Relaxed structures: Fd-3m MgAl2O4(110) on Cmc21 Sr2Nb2O7(010)

1 cell of MgAl2O4(110) on 2 of Sr2Nb2O7(010), with [1-10] along [001]; the film is strained by +0.2% and −1.7% in the plane and +0.8% along its normal. The learned potential PET-MAD placed the film on the substrate, for up to three pairs of terminations. DFT then relaxed up to 6 Å on each side of the interface, with the rest of the substrate held and the rest of the film rigid, and the same atoms of each slab alone.

The interface (28 Al, 14 Mg, 16 Nb, 112 O and 16 Sr atoms), relaxed in r2SCAN+rVV10:
186
Lattice="0 5.7132 0 -7.9218 0 0 0 0 60.48" pbc="T T F"
O -7.919 1.044 6.994
O -3.958 1.044 6.994
O -7.919 3.892 7.372
O -3.958 3.892 7.372
Sr -5.94 2.408 7.683
Sr -1.979 2.408 7.683
Nb -7.917 5.456 8.266
Nb -3.957 5.456 8.266
O -5.94 5.666 8.648
O -1.979 5.666 8.648
O -7.92 1.749 9.675
O -3.959 1.749 9.675
O -7.92 4.607 10.219
O -3.959 4.607 10.219
Nb -7.91 2.877 11.13
Nb -3.949 2.877 11.13
Sr -5.936 0.021 11.282
Sr -1.975 0.021 11.282
O -5.94 2.993 11.364
O -1.979 2.993 11.364
O -3.961 1.424 12.471
O 0 1.424 12.471
O -3.961 4.28 12.887
O 0 4.28 12.887
O -5.941 0.142 13.982
O -1.98 0.142 13.982
Sr -5.941 2.875 14.056
Sr -1.98 2.875 14.056
Nb -3.961 0.006 14.233
Nb 0 0.006 14.233
O -3.961 1.74 15.151
O 0 1.74 15.151
O -3.961 4.558 15.654
O 0 4.558 15.654
O -5.941 2.883 16.706
O -1.98 2.883 16.706
Nb -3.961 2.689 17.008
Nb 0 2.689 17.008
O -3.961 1.18 18.02
O 0 1.18 18.02
Sr -5.941 5.352 18.176
Sr -1.98 5.352 18.176
O -3.961 3.9 18.422
O 0 3.9 18.422
O -5.941 1.043 20.262
O -1.98 1.043 20.262
Sr -3.961 2.495 20.508
Sr 0 2.495 20.508
O -5.941 4.036 20.664
O -1.98 4.036 20.664
Nb -5.941 5.546 21.676
Nb -1.98 5.546 21.676
O -3.961 0.026 21.978
O 0 0.026 21.978
O -5.941 1.701 23.031
O -1.98 1.701 23.031
O -5.941 4.597 23.533
O -1.98 4.597 23.533
Nb -5.941 2.863 24.451
Nb -1.98 2.863 24.451
Sr -3.961 0.018 24.628
Sr 0 0.018 24.628
O -3.961 2.998 24.702
O 0 2.998 24.702
O -5.941 1.424 25.797
O -1.98 1.424 25.797
O -5.941 4.28 26.213
O -1.98 4.28 26.213
O -7.919 0.072 27.348
O -3.966 0.215 27.276
Sr -3.96 2.888 27.423
Sr -0.005 2.897 27.384
Nb -5.931 0.02 27.548
Nb -1.99 0.033 27.543
O -5.998 1.736 28.502
O -1.935 1.744 28.455
O -5.786 4.579 28.977
O -2.137 4.575 28.96
O -3.986 2.619 30.027
O -7.905 3.022 30.028
Nb -5.955 2.664 30.381
Nb -1.987 2.693 30.387
Sr -3.906 5.525 30.918
Sr -0.088 5.286 31.245
O -1.875 1.154 31.294
O -6.086 1.17 31.361
O -5.784 3.985 31.72
O -2.115 3.963 31.659
O -4.128 5.457 33.293
O -7.581 4.635 33.517
Al -5.705 4.622 33.465
Mg -4.612 1.449 34.538
Mg -2.739 4.616 34.462
O -5.763 3.18 34.573
O -1.619 3.051 34.72
O -1.586 0.371 34.802
Al -7.773 3.237 34.803
Al -7.784 0.138 34.95
O -5.958 0.127 34.878
O -7.74 1.732 35.864
Al -1.789 1.725 36.002
O -7.54 4.462 36.122
O -3.652 1.674 36.227
Al -5.66 4.529 36.207
O -3.807 4.536 36.231
Al -3.686 0.252 37.535
O -1.816 0.434 37.55
Mg -6.684 1.677 37.527
O -1.835 2.924 37.54
Al -3.697 3.096 37.528
O -5.587 0.088 37.586
O -5.578 3.251 37.557
Mg -0.818 4.526 37.624
O -3.608 1.672 38.817
O -3.793 4.53 38.817
Al -1.72 1.672 38.983
Al -5.681 4.529 38.982
O -7.754 1.673 39.146
O -7.569 4.529 39.147
O -5.771 0.082 40.418
Al -7.662 0.244 40.418
O -1.631 0.406 40.418
Mg -4.686 1.674 40.419
O -1.627 2.936 40.418
Al -7.662 3.101 40.418
O -5.774 3.266 40.418
Mg -2.715 4.527 40.418
O -7.754 1.674 41.69
O -7.569 4.529 41.69
Al -1.72 1.673 41.854
Al -5.681 4.529 41.855
O -3.608 1.672 42.019
O -3.793 4.53 42.019
O -5.588 0.08 43.29
Al -3.701 0.244 43.291
O -1.813 0.409 43.291
Mg -6.676 1.671 43.291
O -1.81 2.938 43.291
Al -3.701 3.101 43.291
O -5.591 3.263 43.29
Mg -0.726 4.531 43.291
O -3.608 1.672 44.562
O -3.793 4.53 44.562
Al -1.72 1.672 44.728
Al -5.681 4.529 44.727
O -7.754 1.673 44.892
O -7.569 4.529 44.892
O -5.771 0.082 46.163
Al -7.662 0.244 46.163
O -1.631 0.406 46.163
Mg -4.686 1.674 46.164
O -1.627 2.936 46.163
Al -7.662 3.101 46.163
O -5.774 3.266 46.163
Mg -2.715 4.527 46.164
O -7.754 1.674 47.435
O -7.569 4.529 47.435
Al -1.72 1.673 47.6
Al -5.681 4.529 47.6
O -3.608 1.672 47.765
O -3.793 4.53 47.765
O -5.585 0.094 49.004
Al -3.68 0.245 49.04
O -1.815 0.428 49.028
O -1.817 2.921 49.028
Al -3.682 3.101 49.04
O -5.584 3.249 49.008
Mg -0.806 4.53 48.978
Mg -6.702 1.672 49.059
O -3.629 1.673 50.318
O -3.81 4.53 50.344
Al -5.66 4.529 50.358
O -7.53 4.522 50.484
Al -1.771 1.679 50.578
O -7.742 1.68 50.742
Al -7.785 0.12 51.744
O -5.871 0.166 51.818
O -1.614 0.331 51.815
O -1.617 3.022 51.827
Al -7.783 3.229 51.76
Mg -4.673 1.658 51.897
O -5.851 3.176 51.859
Mg -2.762 4.539 52.17
Al -5.715 4.547 53.043
O -7.52 4.537 53.1
O -4.119 4.617 53.556

The strained slab of Fd-3m MgAl2O4(110) alone (28 Al, 14 Mg and 56 O atoms), relaxed in r2SCAN+rVV10:
98
Lattice="0 5.7132 0 -7.9218 0 0 0 0 33.6" pbc="T T F"
O -4.193 5.35 6.635
O -7.524 4.61 6.872
Al -5.729 4.664 6.989
Mg -4.587 1.421 7.9
O -5.77 3.116 7.904
Mg -2.798 4.599 7.851
O -1.648 3.045 8.079
Al -7.789 3.22 8.139
O -1.632 0.343 8.199
Al -7.823 0.115 8.288
O -5.967 0.143 8.34
O -7.776 1.717 9.22
Al -1.804 1.72 9.382
O -7.564 4.439 9.487
O -3.67 1.668 9.62
O -3.847 4.532 9.636
Al -5.701 4.551 9.657
Al -3.702 0.251 10.935
O -1.834 0.429 10.949
Mg -6.729 1.677 10.899
O -1.854 2.92 10.927
Al -3.718 3.09 10.921
O -5.617 0.095 11.009
O -5.609 3.246 10.959
Mg -0.833 4.521 11.004
O -3.631 1.669 12.214
O -3.816 4.527 12.214
Al -1.742 1.669 12.38
Al -5.703 4.526 12.379
O -7.776 1.67 12.543
O -7.591 4.526 12.544
O -5.794 0.079 13.815
Al -7.684 0.241 13.815
O -1.653 0.403 13.815
Mg -4.709 1.671 13.816
O -1.649 2.933 13.815
Al -7.684 3.098 13.815
O -5.796 3.263 13.815
Mg -2.737 4.524 13.815
O -7.777 1.671 15.087
O -7.591 4.526 15.087
Al -1.742 1.669 15.251
Al -5.703 4.526 15.252
O -3.63 1.669 15.416
O -3.815 4.527 15.416
O -5.61 0.077 16.687
Al -3.723 0.241 16.688
O -1.835 0.406 16.688
Mg -6.698 1.668 16.688
O -1.833 2.936 16.688
Al -3.724 3.098 16.688
O -5.614 3.26 16.687
Mg -0.748 4.528 16.688
O -3.631 1.669 17.959
O -3.816 4.527 17.959
Al -1.742 1.669 18.125
Al -5.703 4.526 18.124
O -7.776 1.67 18.289
O -7.591 4.526 18.289
O -5.794 0.079 19.56
Al -7.684 0.241 19.561
O -1.653 0.403 19.56
Mg -4.709 1.671 19.561
O -1.649 2.933 19.56
Al -7.684 3.098 19.56
O -5.796 3.263 19.561
Mg -2.737 4.524 19.561
O -7.777 1.671 20.832
O -7.591 4.526 20.832
Al -1.742 1.669 20.997
Al -5.703 4.526 20.998
O -3.63 1.669 21.162
O -3.815 4.527 21.162
O -5.607 0.091 22.401
Al -3.703 0.242 22.437
O -1.837 0.425 22.425
O -1.839 2.918 22.425
Al -3.704 3.098 22.437
O -5.606 3.246 22.405
Mg -0.828 4.527 22.375
Mg -6.724 1.669 22.456
O -3.651 1.67 23.715
O -3.833 4.527 23.741
Al -5.682 4.526 23.756
O -7.552 4.519 23.881
Al -1.793 1.676 23.975
O -7.765 1.677 24.139
Al -7.807 0.117 25.141
O -5.894 0.163 25.215
O -1.637 0.328 25.212
O -1.639 3.019 25.224
Al -7.805 3.226 25.157
Mg -4.695 1.655 25.294
O -5.874 3.173 25.256
Mg -2.784 4.536 25.567
Al -5.738 4.544 26.44
O -7.542 4.535 26.497
O -4.142 4.614 26.953
